Relaxed structures from a DFT study of Ir(acac)3 adsorbed on Ir(111) precovered with 1.2 acac per nm²

They can include metastable forms and reference structures, such as a clean host or a free molecule. Learned potentials proposed many of the starting structures, and made any amorphous part.

A slab (C10H14Ir150O4), relaxed in rev-vdW-DF2 with the first 100 atoms held:
178
Lattice="13.643 0 0 -6.8215 11.8152 0 0 0 32.5" pbc="T T F"
Ir 1.364 0.788 6
Ir 4.093 0.788 6
Ir 6.821 0.788 6
Ir 9.55 0.788 6
Ir 12.279 0.788 6
Ir 0 3.151 6
Ir 2.729 3.151 6
Ir 5.457 3.151 6
Ir 8.186 3.151 6
Ir 10.914 3.151 6
Ir -1.364 5.514 6
Ir 1.364 5.514 6
Ir 4.093 5.514 6
Ir 6.822 5.514 6
Ir 9.55 5.514 6
Ir -2.729 7.877 6
Ir 0 7.877 6
Ir 2.729 7.877 6
Ir 5.457 7.877 6
Ir 8.186 7.877 6
Ir -4.093 10.24 6
Ir -1.364 10.24 6
Ir 1.364 10.24 6
Ir 4.093 10.24 6
Ir 6.822 10.24 6
Ir 0 0 8.228
Ir 2.729 0 8.228
Ir 5.457 0 8.228
Ir 8.186 0 8.228
Ir 10.914 0 8.228
Ir -1.364 2.363 8.228
Ir 1.364 2.363 8.228
Ir 4.093 2.363 8.228
Ir 6.822 2.363 8.228
Ir 9.55 2.363 8.228
Ir -2.729 4.726 8.228
Ir 0 4.726 8.228
Ir 2.729 4.726 8.228
Ir 5.457 4.726 8.228
Ir 8.186 4.726 8.228
Ir -4.093 7.089 8.228
Ir -1.364 7.089 8.228
Ir 1.364 7.089 8.228
Ir 4.093 7.089 8.228
Ir 6.821 7.089 8.228
Ir -5.457 9.452 8.228
Ir -2.729 9.452 8.228
Ir 0 9.452 8.228
Ir 2.729 9.452 8.228
Ir 5.457 9.452 8.228
Ir 0 1.575 10.456
Ir 2.729 1.575 10.456
Ir 5.457 1.575 10.456
Ir 8.186 1.575 10.456
Ir 10.914 1.575 10.456
Ir -1.364 3.938 10.456
Ir 1.364 3.938 10.456
Ir 4.093 3.938 10.456
Ir 6.822 3.938 10.456
Ir 9.55 3.938 10.456
Ir -2.729 6.301 10.456
Ir 0 6.301 10.456
Ir 2.729 6.301 10.456
Ir 5.457 6.301 10.456
Ir 8.186 6.301 10.456
Ir -4.093 8.665 10.456
Ir -1.364 8.665 10.456
Ir 1.364 8.665 10.456
Ir 4.093 8.665 10.456
Ir 6.821 8.665 10.456
Ir -5.457 11.027 10.456
Ir -2.729 11.027 10.456
Ir 0 11.027 10.456
Ir 2.729 11.027 10.456
Ir 5.457 11.027 10.456
Ir 1.364 0.788 12.684
Ir 4.093 0.788 12.684
Ir 6.821 0.788 12.684
Ir 9.55 0.788 12.684
Ir 12.279 0.788 12.684
Ir 0 3.151 12.684
Ir 2.729 3.151 12.684
Ir 5.457 3.151 12.684
Ir 8.186 3.151 12.684
Ir 10.914 3.151 12.684
Ir -1.364 5.514 12.684
Ir 1.364 5.514 12.684
Ir 4.093 5.514 12.684
Ir 6.822 5.514 12.684
Ir 9.55 5.514 12.684
Ir -2.729 7.877 12.684
Ir 0 7.877 12.684
Ir 2.729 7.877 12.684
Ir 5.457 7.877 12.684
Ir 8.186 7.877 12.684
Ir -4.093 10.24 12.684
Ir -1.364 10.24 12.684
Ir 1.364 10.24 12.684
Ir 4.093 10.24 12.684
Ir 6.822 10.24 12.684
Ir 0.001 0.016 14.925
Ir 10.913 0.007 14.89
Ir -1.349 2.368 14.922
Ir 1.359 2.364 14.919
Ir 4.092 2.36 14.886
Ir 6.823 2.362 14.898
Ir 9.555 2.366 14.892
Ir -2.718 4.729 14.899
Ir 0.002 4.719 14.915
Ir 2.715 4.716 14.915
Ir 5.452 4.725 14.898
Ir 8.191 4.728 14.895
Ir -4.088 7.109 14.926
Ir -1.351 7.088 14.934
Ir 1.342 7.072 14.923
Ir 4.083 7.084 14.893
Ir 6.819 7.088 14.894
Ir -5.442 9.444 14.911
Ir -2.72 9.453 14.909
Ir -0.004 9.456 14.914
Ir 2.723 9.451 14.892
Ir 5.457 9.456 14.889
Ir -4.085 11.809 14.9
Ir -1.357 11.803 14.922
Ir 1.35 11.808 14.929
Ir -0.027 1.558 17.142
Ir 2.761 1.571 17.068
Ir 5.449 1.597 17.08
Ir 8.194 1.604 17.08
Ir 10.888 1.58 17.081
Ir 4.104 3.936 17.081
Ir 6.817 3.939 17.088
Ir 9.539 3.94 17.082
Ir -2.771 6.299 17.062
Ir -0.005 6.33 17.137
Ir 2.745 6.306 17.076
Ir 5.449 6.301 17.081
Ir 8.155 6.286 17.079
Ir -4.147 8.661 17.139
Ir -1.353 8.677 17.131
Ir 1.402 8.665 17.063
Ir 4.09 8.666 17.084
Ir 6.783 8.659 17.071
Ir -5.484 11.033 17.056
Ir 2.747 11.032 17.076
Ir 5.433 11.01 17.075
Ir 0.012 11.063 17.144
Ir 1.389 3.919 17.174
Ir -1.378 3.968 17.178
Ir -2.756 11.029 17.176
C -0.664 4.561 19.134
O -0.484 5.931 19.069
O -4.006 9.284 19.059
C -2.887 10.089 19.129
O 0.213 1.58 19.238
C 0.757 3.916 19.207
C -1.649 9.155 19.184
O 0.118 10.778 19.235
H -1.916 8.231 19.72
C -0.438 9.755 19.734
C 0.745 2.579 19.798
H 1.404 4.593 19.786
H -2.594 4.724 20.079
H -3.953 11.685 20.097
C -1.64 4.204 20.243
C -3.029 11.109 20.247
H 11.808 3.123 20.278
H -2.177 11.802 20.27
H 0.418 8.103 20.734
C 0.182 9.159 20.956
C 1.349 2.362 21.149
H 2.436 2.537 21.072
H -1.228 4.532 21.216
H 1.093 9.697 21.241
H -3.1 10.581 21.216
H 1.167 1.341 21.503
H -0.541 9.152 21.787
H 0.958 3.097 21.869

A slab (C10H14Ir150O4), relaxed in rev-vdW-DF2 with the first 100 atoms held:
178
Lattice="13.643 0 0 -6.8215 11.8152 0 0 0 32.5" pbc="T T F"
Ir 1.364 0.788 6
Ir 4.093 0.788 6
Ir 6.821 0.788 6
Ir 9.55 0.788 6
Ir 12.279 0.788 6
Ir 0 3.151 6
Ir 2.729 3.151 6
Ir 5.457 3.151 6
Ir 8.186 3.151 6
Ir 10.914 3.151 6
Ir -1.364 5.514 6
Ir 1.364 5.514 6
Ir 4.093 5.514 6
Ir 6.822 5.514 6
Ir 9.55 5.514 6
Ir -2.729 7.877 6
Ir 0 7.877 6
Ir 2.729 7.877 6
Ir 5.457 7.877 6
Ir 8.186 7.877 6
Ir -4.093 10.24 6
Ir -1.364 10.24 6
Ir 1.364 10.24 6
Ir 4.093 10.24 6
Ir 6.822 10.24 6
Ir 0 0 8.228
Ir 2.729 0 8.228
Ir 5.457 0 8.228
Ir 8.186 0 8.228
Ir 10.914 0 8.228
Ir -1.364 2.363 8.228
Ir 1.364 2.363 8.228
Ir 4.093 2.363 8.228
Ir 6.822 2.363 8.228
Ir 9.55 2.363 8.228
Ir -2.729 4.726 8.228
Ir 0 4.726 8.228
Ir 2.729 4.726 8.228
Ir 5.457 4.726 8.228
Ir 8.186 4.726 8.228
Ir -4.093 7.089 8.228
Ir -1.364 7.089 8.228
Ir 1.364 7.089 8.228
Ir 4.093 7.089 8.228
Ir 6.821 7.089 8.228
Ir -5.457 9.452 8.228
Ir -2.729 9.452 8.228
Ir 0 9.452 8.228
Ir 2.729 9.452 8.228
Ir 5.457 9.452 8.228
Ir 0 1.575 10.456
Ir 2.729 1.575 10.456
Ir 5.457 1.575 10.456
Ir 8.186 1.575 10.456
Ir 10.914 1.575 10.456
Ir -1.364 3.938 10.456
Ir 1.364 3.938 10.456
Ir 4.093 3.938 10.456
Ir 6.822 3.938 10.456
Ir 9.55 3.938 10.456
Ir -2.729 6.301 10.456
Ir 0 6.301 10.456
Ir 2.729 6.301 10.456
Ir 5.457 6.301 10.456
Ir 8.186 6.301 10.456
Ir -4.093 8.665 10.456
Ir -1.364 8.665 10.456
Ir 1.364 8.665 10.456
Ir 4.093 8.665 10.456
Ir 6.821 8.665 10.456
Ir -5.457 11.027 10.456
Ir -2.729 11.027 10.456
Ir 0 11.027 10.456
Ir 2.729 11.027 10.456
Ir 5.457 11.027 10.456
Ir 1.364 0.788 12.684
Ir 4.093 0.788 12.684
Ir 6.821 0.788 12.684
Ir 9.55 0.788 12.684
Ir 12.279 0.788 12.684
Ir 0 3.151 12.684
Ir 2.729 3.151 12.684
Ir 5.457 3.151 12.684
Ir 8.186 3.151 12.684
Ir 10.914 3.151 12.684
Ir -1.364 5.514 12.684
Ir 1.364 5.514 12.684
Ir 4.093 5.514 12.684
Ir 6.822 5.514 12.684
Ir 9.55 5.514 12.684
Ir -2.729 7.877 12.684
Ir 0 7.877 12.684
Ir 2.729 7.877 12.684
Ir 5.457 7.877 12.684
Ir 8.186 7.877 12.684
Ir -4.093 10.24 12.684
Ir -1.364 10.24 12.684
Ir 1.364 10.24 12.684
Ir 4.093 10.24 12.684
Ir 6.822 10.24 12.684
Ir 1.381 2.344 14.933
Ir 4.074 2.345 14.917
Ir -1.349 2.356 14.885
Ir 6.818 2.356 14.885
Ir 9.558 2.357 14.892
Ir -2.725 4.726 14.89
Ir 0.006 4.724 14.893
Ir 2.733 4.726 14.899
Ir 5.459 4.725 14.89
Ir 8.189 4.728 14.885
Ir -4.091 7.103 14.926
Ir -1.363 7.092 14.899
Ir 1.371 7.092 14.893
Ir 4.095 7.105 14.902
Ir 6.822 7.111 14.919
Ir -2.745 9.451 14.921
Ir 0.001 9.454 14.895
Ir 2.74 9.464 14.919
Ir 5.454 9.465 14.913
Ir -4.101 11.8 14.913
Ir -1.378 11.807 14.898
Ir 1.376 11.808 14.926
Ir 4.098 11.807 14.918
Ir 6.826 11.802 14.94
Ir 8.175 9.445 14.953
Ir -0.012 1.601 17.082
Ir 2.748 1.613 17.142
Ir 5.5 1.593 17.062
Ir 8.187 1.601 17.07
Ir 10.923 1.616 17.066
Ir -1.36 3.943 17.08
Ir 6.829 3.933 17.076
Ir 9.551 3.937 17.08
Ir 1.359 3.963 17.08
Ir 4.1 3.956 17.075
Ir -2.708 6.274 17.074
Ir 0.002 6.302 17.085
Ir 2.724 6.298 17.085
Ir 5.451 6.256 17.063
Ir 8.194 6.255 17.067
Ir -4.062 8.634 17.134
Ir 1.358 8.644 17.078
Ir 6.81 8.614 17.116
Ir -1.336 8.666 17.081
Ir -0.019 11.022 17.074
Ir 2.689 11.025 17.136
Ir 4.107 8.647 17.186
Ir -5.458 11.018 17.155
Ir -2.713 11.053 17.184
Ir 5.435 11.07 17.157
O 3.18 1.189 19.069
O 6.284 8.514 19.068
C 4.993 9.007 19.132
C -3.435 11.646 19.136
O -4.249 8.644 19.218
C 5.115 10.564 19.201
C -4.85 10.962 19.196
O 2.808 11.212 19.23
C -4.75 9.635 19.814
H 6.016 10.812 19.783
C 3.944 11.216 19.783
H -5.5 11.625 19.792
H 5.321 0.032 20.056
H 4.217 7.242 20.096
C 4.212 8.33 20.247
C -2.442 11.311 20.237
H 3.17 8.676 20.278
H -2.228 10.234 20.28
H 11.56 0.942 20.996
C 10.875 0.085 21.108
H 4.695 8.546 21.22
C -5.158 9.428 21.238
H -2.846 11.645 21.211
H 7.384 9.418 21.273
H 9.897 0.445 21.446
H -4.788 8.465 21.609
H -4.807 10.255 21.872
H 4.499 11.227 21.857

A slab (C10H14Ir150O4), relaxed in rev-vdW-DF2 with the first 100 atoms held:
178
Lattice="13.643 0 0 -6.8215 11.8152 0 0 0 32.5" pbc="T T F"
Ir 1.364 0.788 6
Ir 4.093 0.788 6
Ir 6.821 0.788 6
Ir 9.55 0.788 6
Ir 12.279 0.788 6
Ir 0 3.151 6
Ir 2.729 3.151 6
Ir 5.457 3.151 6
Ir 8.186 3.151 6
Ir 10.914 3.151 6
Ir -1.364 5.514 6
Ir 1.364 5.514 6
Ir 4.093 5.514 6
Ir 6.822 5.514 6
Ir 9.55 5.514 6
Ir -2.729 7.877 6
Ir 0 7.877 6
Ir 2.729 7.877 6
Ir 5.457 7.877 6
Ir 8.186 7.877 6
Ir -4.093 10.24 6
Ir -1.364 10.24 6
Ir 1.364 10.24 6
Ir 4.093 10.24 6
Ir 6.822 10.24 6
Ir 0 0 8.228
Ir 2.729 0 8.228
Ir 5.457 0 8.228
Ir 8.186 0 8.228
Ir 10.914 0 8.228
Ir -1.364 2.363 8.228
Ir 1.364 2.363 8.228
Ir 4.093 2.363 8.228
Ir 6.822 2.363 8.228
Ir 9.55 2.363 8.228
Ir -2.729 4.726 8.228
Ir 0 4.726 8.228
Ir 2.729 4.726 8.228
Ir 5.457 4.726 8.228
Ir 8.186 4.726 8.228
Ir -4.093 7.089 8.228
Ir -1.364 7.089 8.228
Ir 1.364 7.089 8.228
Ir 4.093 7.089 8.228
Ir 6.821 7.089 8.228
Ir -5.457 9.452 8.228
Ir -2.729 9.452 8.228
Ir 0 9.452 8.228
Ir 2.729 9.452 8.228
Ir 5.457 9.452 8.228
Ir 0 1.575 10.456
Ir 2.729 1.575 10.456
Ir 5.457 1.575 10.456
Ir 8.186 1.575 10.456
Ir 10.914 1.575 10.456
Ir -1.364 3.938 10.456
Ir 1.364 3.938 10.456
Ir 4.093 3.938 10.456
Ir 6.822 3.938 10.456
Ir 9.55 3.938 10.456
Ir -2.729 6.301 10.456
Ir 0 6.301 10.456
Ir 2.729 6.301 10.456
Ir 5.457 6.301 10.456
Ir 8.186 6.301 10.456
Ir -4.093 8.665 10.456
Ir -1.364 8.665 10.456
Ir 1.364 8.665 10.456
Ir 4.093 8.665 10.456
Ir 6.821 8.665 10.456
Ir -5.457 11.027 10.456
Ir -2.729 11.027 10.456
Ir 0 11.027 10.456
Ir 2.729 11.027 10.456
Ir 5.457 11.027 10.456
Ir 1.364 0.788 12.684
Ir 4.093 0.788 12.684
Ir 6.821 0.788 12.684
Ir 9.55 0.788 12.684
Ir 12.279 0.788 12.684
Ir 0 3.151 12.684
Ir 2.729 3.151 12.684
Ir 5.457 3.151 12.684
Ir 8.186 3.151 12.684
Ir 10.914 3.151 12.684
Ir -1.364 5.514 12.684
Ir 1.364 5.514 12.684
Ir 4.093 5.514 12.684
Ir 6.822 5.514 12.684
Ir 9.55 5.514 12.684
Ir -2.729 7.877 12.684
Ir 0 7.877 12.684
Ir 2.729 7.877 12.684
Ir 5.457 7.877 12.684
Ir 8.186 7.877 12.684
Ir -4.093 10.24 12.684
Ir -1.364 10.24 12.684
Ir 1.364 10.24 12.684
Ir 4.093 10.24 12.684
Ir 6.822 10.24 12.684
Ir 5.463 0.002 14.912
Ir 8.175 0 14.921
Ir 10.92 -0.001 14.892
Ir -1.363 2.36 14.896
Ir 1.373 2.361 14.897
Ir 4.107 2.356 14.91
Ir 6.824 2.355 14.907
Ir 9.539 2.357 14.901
Ir 0.005 4.726 14.893
Ir 2.74 4.723 14.892
Ir 5.48 4.713 14.929
Ir 8.173 4.727 14.945
Ir 10.912 4.725 14.898
Ir -1.363 7.092 14.885
Ir 1.367 7.093 14.891
Ir 4.101 7.09 14.887
Ir 6.831 7.089 14.92
Ir 9.538 7.087 14.918
Ir -2.737 9.447 14.899
Ir 5.469 9.446 14.915
Ir 8.183 9.442 14.911
Ir -0.001 9.469 14.928
Ir 2.733 9.456 14.902
Ir -6.802 11.803 14.931
Ir -4.104 11.807 14.91
Ir -2.723 11.033 17.048
Ir -0.008 1.598 17.081
Ir 2.726 1.609 17.076
Ir 10.926 1.573 17.081
Ir -1.345 3.946 17.083
Ir 1.367 3.944 17.08
Ir 4.077 3.949 17.078
Ir 9.609 3.938 17.064
Ir 6.832 3.96 17.128
Ir -2.698 6.307 17.075
Ir 0.006 6.304 17.078
Ir 2.725 6.303 17.08
Ir 5.41 6.31 17.067
Ir 8.217 6.301 17.134
Ir -1.363 8.641 17.072
Ir 1.377 8.642 17.079
Ir 4.078 8.667 17.085
Ir 0.025 11.003 17.143
Ir 2.755 11.034 17.08
Ir 5.443 11.038 17.076
Ir -5.441 11.07 17.142
Ir 5.437 1.562 17.159
Ir 8.2 1.595 17.18
Ir -4.078 8.686 17.174
Ir 6.796 8.656 17.164
C 7.467 2.188 19.128
O 7.286 3.552 19.053
C -4.788 9.268 19.127
O -4.931 10.639 19.066
C 6.044 1.547 19.198
O 7.98 6.325 19.21
C 7.424 8.652 19.203
O -0.232 11.028 19.24
C 6.042 0.211 19.788
H 5.396 2.23 19.769
C 7.401 7.304 19.762
H 6.783 9.337 19.78
H -2.839 9.337 20.045
H 9.39 2.357 20.086
C 8.437 1.833 20.244
C -3.817 8.872 20.228
H 8.633 0.752 20.28
H -3.676 7.783 20.269
H 5.633 7.255 20.924
H 4.298 0.102 20.976
C 6.706 7.036 21.058
C -1.433 11.806 21.115
H 8.016 2.162 21.212
H -4.202 9.228 21.202
H 6.831 5.988 21.354
H -1.218 10.802 21.498
H 5.702 0.76 21.837
H 7.075 7.714 21.843

A slab (C10H14Ir150O4), relaxed in rev-vdW-DF2 with the first 100 atoms held:
178
Lattice="13.643 0 0 -6.8215 11.8152 0 0 0 32.5" pbc="T T F"
Ir 1.364 0.788 6
Ir 4.093 0.788 6
Ir 6.821 0.788 6
Ir 9.55 0.788 6
Ir 12.279 0.788 6
Ir 0 3.151 6
Ir 2.729 3.151 6
Ir 5.457 3.151 6
Ir 8.186 3.151 6
Ir 10.914 3.151 6
Ir -1.364 5.514 6
Ir 1.364 5.514 6
Ir 4.093 5.514 6
Ir 6.822 5.514 6
Ir 9.55 5.514 6
Ir -2.729 7.877 6
Ir 0 7.877 6
Ir 2.729 7.877 6
Ir 5.457 7.877 6
Ir 8.186 7.877 6
Ir -4.093 10.24 6
Ir -1.364 10.24 6
Ir 1.364 10.24 6
Ir 4.093 10.24 6
Ir 6.822 10.24 6
Ir 0 0 8.228
Ir 2.729 0 8.228
Ir 5.457 0 8.228
Ir 8.186 0 8.228
Ir 10.914 0 8.228
Ir -1.364 2.363 8.228
Ir 1.364 2.363 8.228
Ir 4.093 2.363 8.228
Ir 6.822 2.363 8.228
Ir 9.55 2.363 8.228
Ir -2.729 4.726 8.228
Ir 0 4.726 8.228
Ir 2.729 4.726 8.228
Ir 5.457 4.726 8.228
Ir 8.186 4.726 8.228
Ir -4.093 7.089 8.228
Ir -1.364 7.089 8.228
Ir 1.364 7.089 8.228
Ir 4.093 7.089 8.228
Ir 6.821 7.089 8.228
Ir -5.457 9.452 8.228
Ir -2.729 9.452 8.228
Ir 0 9.452 8.228
Ir 2.729 9.452 8.228
Ir 5.457 9.452 8.228
Ir 0 1.575 10.456
Ir 2.729 1.575 10.456
Ir 5.457 1.575 10.456
Ir 8.186 1.575 10.456
Ir 10.914 1.575 10.456
Ir -1.364 3.938 10.456
Ir 1.364 3.938 10.456
Ir 4.093 3.938 10.456
Ir 6.822 3.938 10.456
Ir 9.55 3.938 10.456
Ir -2.729 6.301 10.456
Ir 0 6.301 10.456
Ir 2.729 6.301 10.456
Ir 5.457 6.301 10.456
Ir 8.186 6.301 10.456
Ir -4.093 8.665 10.456
Ir -1.364 8.665 10.456
Ir 1.364 8.665 10.456
Ir 4.093 8.665 10.456
Ir 6.821 8.665 10.456
Ir -5.457 11.027 10.456
Ir -2.729 11.027 10.456
Ir 0 11.027 10.456
Ir 2.729 11.027 10.456
Ir 5.457 11.027 10.456
Ir 1.364 0.788 12.684
Ir 4.093 0.788 12.684
Ir 6.821 0.788 12.684
Ir 9.55 0.788 12.684
Ir 12.279 0.788 12.684
Ir 0 3.151 12.684
Ir 2.729 3.151 12.684
Ir 5.457 3.151 12.684
Ir 8.186 3.151 12.684
Ir 10.914 3.151 12.684
Ir -1.364 5.514 12.684
Ir 1.364 5.514 12.684
Ir 4.093 5.514 12.684
Ir 6.822 5.514 12.684
Ir 9.55 5.514 12.684
Ir -2.729 7.877 12.684
Ir 0 7.877 12.684
Ir 2.729 7.877 12.684
Ir 5.457 7.877 12.684
Ir 8.186 7.877 12.684
Ir -4.093 10.24 12.684
Ir -1.364 10.24 12.684
Ir 1.364 10.24 12.684
Ir 4.093 10.24 12.684
Ir 6.822 10.24 12.684
Ir 5.459 0 14.89
Ir 8.191 0.004 14.912
Ir 10.9 0.005 14.919
Ir 13.64 -0.001 14.894
Ir 1.361 2.359 14.897
Ir 4.097 2.361 14.897
Ir 6.834 2.36 14.913
Ir 9.544 2.362 14.916
Ir 12.263 2.358 14.905
Ir -0.005 4.721 14.886
Ir 2.733 4.724 14.893
Ir 5.47 4.721 14.894
Ir 10.901 4.723 14.935
Ir -4.08 7.088 14.916
Ir -1.366 7.093 14.912
Ir 1.366 7.091 14.886
Ir 4.098 7.091 14.888
Ir 6.845 7.078 14.919
Ir -5.443 9.443 14.901
Ir -2.723 9.44 14.922
Ir -0.011 9.446 14.928
Ir 2.726 9.473 14.916
Ir 5.459 9.455 14.9
Ir -4.092 11.811 14.894
Ir 8.207 4.733 14.964
Ir 0.011 1.57 17.084
Ir 2.723 1.577 17.084
Ir 5.434 1.573 17.085
Ir -1.31 3.946 17.064
Ir 1.381 3.937 17.077
Ir 4.091 3.936 17.081
Ir 6.784 3.927 17.078
Ir 9.578 3.96 17.13
Ir -2.685 6.312 17.142
Ir 0.039 6.281 17.063
Ir 2.733 6.305 17.081
Ir 5.424 6.293 17.073
Ir 8.13 6.32 17.136
Ir 1.379 8.64 17.066
Ir 4.097 8.646 17.073
Ir -1.349 8.698 17.145
Ir 6.788 8.698 17.067
Ir -5.461 11.037 17.08
Ir -2.746 11.047 17.082
Ir -0.028 11.042 17.064
Ir 2.742 11.005 17.135
Ir 5.472 11.045 17.079
Ir 8.155 1.559 17.163
Ir 10.921 1.599 17.187
Ir -4.117 8.662 17.179
C 10.186 2.192 19.137
O 10.004 3.559 19.067
O 8.295 6.888 19.064
C -4.249 7.718 19.131
C 8.767 1.548 19.205
C -2.988 6.802 19.188
O -1.247 8.451 19.24
O 2.495 11.028 19.229
H -3.248 5.878 19.728
C 8.754 0.203 19.776
H 8.115 2.227 19.777
C -1.816 7.452 19.768
H 12.112 2.348 20.091
H -5.338 9.308 20.095
C -4.411 8.739 20.246
H 11.346 0.75 20.288
C 11.156 1.832 20.251
H -3.568 9.442 20.275
H 6.989 0.141 20.939
H -0.92 5.918 20.916
C -1.264 6.955 21.065
C 1.247 11.774 21.082
H 10.736 2.162 21.22
H -4.482 8.21 21.215
H -0.423 7.574 21.399
H 1.4 10.741 21.416
H 8.415 0.672 21.844
H -2.053 6.921 21.832

A slab (C25H35Ir151O10), relaxed in rev-vdW-DF2 with the first 100 atoms held:
221
Lattice="13.643 0 0 -6.8215 11.8152 0 0 0 35" pbc="T T F"
Ir 1.364 0.788 6
Ir 4.093 0.788 6
Ir 6.821 0.788 6
Ir 9.55 0.788 6
Ir 12.279 0.788 6
Ir 0 3.151 6
Ir 2.729 3.151 6
Ir 5.457 3.151 6
Ir 8.186 3.151 6
Ir 10.914 3.151 6
Ir -1.364 5.514 6
Ir 1.364 5.514 6
Ir 4.093 5.514 6
Ir 6.822 5.514 6
Ir 9.55 5.514 6
Ir -2.729 7.877 6
Ir 0 7.877 6
Ir 2.729 7.877 6
Ir 5.457 7.877 6
Ir 8.186 7.877 6
Ir -4.093 10.24 6
Ir -1.364 10.24 6
Ir 1.364 10.24 6
Ir 4.093 10.24 6
Ir 6.822 10.24 6
Ir 0 0 8.228
Ir 2.729 0 8.228
Ir 5.457 0 8.228
Ir 8.186 0 8.228
Ir 10.914 0 8.228
Ir -1.364 2.363 8.228
Ir 1.364 2.363 8.228
Ir 4.093 2.363 8.228
Ir 6.822 2.363 8.228
Ir 9.55 2.363 8.228
Ir -2.729 4.726 8.228
Ir 0 4.726 8.228
Ir 2.729 4.726 8.228
Ir 5.457 4.726 8.228
Ir 8.186 4.726 8.228
Ir -4.093 7.089 8.228
Ir -1.364 7.089 8.228
Ir 1.364 7.089 8.228
Ir 4.093 7.089 8.228
Ir 6.821 7.089 8.228
Ir -5.457 9.452 8.228
Ir -2.729 9.452 8.228
Ir 0 9.452 8.228
Ir 2.729 9.452 8.228
Ir 5.457 9.452 8.228
Ir 0 1.575 10.456
Ir 2.729 1.575 10.456
Ir 5.457 1.575 10.456
Ir 8.186 1.575 10.456
Ir 10.914 1.575 10.456
Ir -1.364 3.938 10.456
Ir 1.364 3.938 10.456
Ir 4.093 3.938 10.456
Ir 6.822 3.938 10.456
Ir 9.55 3.938 10.456
Ir -2.729 6.301 10.456
Ir 0 6.301 10.456
Ir 2.729 6.301 10.456
Ir 5.457 6.301 10.456
Ir 8.186 6.301 10.456
Ir -4.093 8.665 10.456
Ir -1.364 8.665 10.456
Ir 1.364 8.665 10.456
Ir 4.093 8.665 10.456
Ir 6.821 8.665 10.456
Ir -5.457 11.027 10.456
Ir -2.729 11.027 10.456
Ir 0 11.027 10.456
Ir 2.729 11.027 10.456
Ir 5.457 11.027 10.456
Ir 1.364 0.788 12.684
Ir 4.093 0.788 12.684
Ir 6.821 0.788 12.684
Ir 9.55 0.788 12.684
Ir 12.279 0.788 12.684
Ir 0 3.151 12.684
Ir 2.729 3.151 12.684
Ir 5.457 3.151 12.684
Ir 8.186 3.151 12.684
Ir 10.914 3.151 12.684
Ir -1.364 5.514 12.684
Ir 1.364 5.514 12.684
Ir 4.093 5.514 12.684
Ir 6.822 5.514 12.684
Ir 9.55 5.514 12.684
Ir -2.729 7.877 12.684
Ir 0 7.877 12.684
Ir 2.729 7.877 12.684
Ir 5.457 7.877 12.684
Ir 8.186 7.877 12.684
Ir -4.093 10.24 12.684
Ir -1.364 10.24 12.684
Ir 1.364 10.24 12.684
Ir 4.093 10.24 12.684
Ir 6.822 10.24 12.684
Ir 2.727 0.007 14.885
Ir 5.468 0.007 14.912
Ir 8.179 0.005 14.909
Ir 9.54 2.349 14.912
Ir 1.365 2.371 14.915
Ir 4.101 2.366 14.897
Ir 6.822 2.359 14.91
Ir 12.279 2.359 14.898
Ir 0.011 4.733 14.945
Ir 2.722 4.731 14.91
Ir 8.165 4.712 14.92
Ir 10.912 4.717 14.893
Ir -4.091 7.087 14.878
Ir -1.345 7.081 14.917
Ir 1.371 7.084 14.894
Ir 6.817 7.098 14.906
Ir 2.745 9.445 14.911
Ir 5.462 9.45 14.909
Ir -5.456 9.459 14.889
Ir -2.727 9.457 14.886
Ir 0.004 9.468 14.914
Ir 4.108 11.807 14.895
Ir 6.816 11.811 14.891
Ir 5.464 4.75 14.95
Ir 4.094 7.096 14.962
Ir 4.075 3.932 17.049
Ir 2.728 11.047 17.047
Ir -0.024 1.542 17.085
Ir 2.732 1.566 17.073
Ir 10.926 1.566 17.084
Ir -1.398 3.916 17.085
Ir 9.568 3.929 17.068
Ir 6.811 3.97 17.133
Ir -2.75 6.302 17.066
Ir 5.471 6.335 17.145
Ir 8.225 6.309 17.051
Ir -4.082 8.669 17.066
Ir -1.397 8.658 17.066
Ir 1.339 8.675 17.053
Ir 4.009 8.683 17.115
Ir 6.873 8.684 17.105
Ir -5.442 11.049 17.062
Ir -2.754 11.035 17.075
Ir -0.034 11.008 17.125
Ir 5.443 1.606 17.187
Ir 8.203 1.561 17.175
Ir 1.323 3.888 17.186
Ir -0.038 6.325 17.158
Ir 2.656 6.262 17.181
Ir 5.463 10.993 17.233
C 6.168 2.202 19.135
O 6.38 3.566 19.074
C 6.51 8.942 19.148
O 4.137 9.219 19.079
C 7.579 1.52 19.21
C 1.74 4.389 19.236
C 1.927 5.887 19.168
O 0.639 6.543 19.201
O 5.766 6.625 19.236
C 5.316 9.941 19.152
O 0.154 11.014 19.213
H 2.728 3.893 19.335
H 9.561 4.067 19.682
H 7.367 9.409 19.661
C 7.51 0.182 19.795
H 8.231 2.171 19.815
C 6.17 7.656 19.822
H -2.644 10.318 19.782
H 8.357 5.367 19.949
H 3.884 5.864 19.981
H 0.006 1.949 20.066
H 1.774 1.859 20.077
H 4.259 2.412 20.11
H 4.505 11.682 20.142
C 2.933 6.367 20.193
H 3.081 7.453 20.157
H 4.988 0.797 20.314
C 5.204 1.873 20.265
C 0.926 3.838 20.317
C 9.305 4.941 20.306
O -2.036 5.379 20.27
C -3.204 5.923 20.298
H 9.117 7.585 20.316
C 5.298 10.937 20.299
C -3.477 7.303 20.405
H 6.261 11.462 20.371
C 0.914 2.357 20.547
C -2.57 8.352 20.614
H -4.138 9.851 20.634
C -3.043 9.776 20.661
O -1.297 8.227 20.797
Ir -0.459 6.42 20.945
H 2.317 11.761 21.131
H 5.636 2.205 21.229
O 0.262 4.521 21.154
H 2.618 6.073 21.207
C 1.214 11.741 21.174
H 9.171 4.584 21.344
C 6.261 7.568 21.318
H 5.106 10.41 21.255
H 0.887 10.753 21.522
H 0.861 2.143 21.623
H 6.253 6.521 21.647
H -2.653 10.269 21.565
H 5.375 8.079 21.736
H 7.151 8.089 21.699
O 1.02 7.519 21.776
H 7.722 0.717 21.871
H 2.602 9.247 22.522
O -1.5 6.245 22.664
C 0.986 7.917 22.992
C 2.184 8.737 23.399
C -1.149 6.833 23.753
H 2.962 8.067 23.802
C -0.007 7.621 23.943
H 1.935 9.469 24.179
H -3.105 6.973 24.608
C -2.107 6.605 24.892
H 0.132 8.047 24.936
H -2.202 5.527 25.083
H -1.785 7.109 25.81
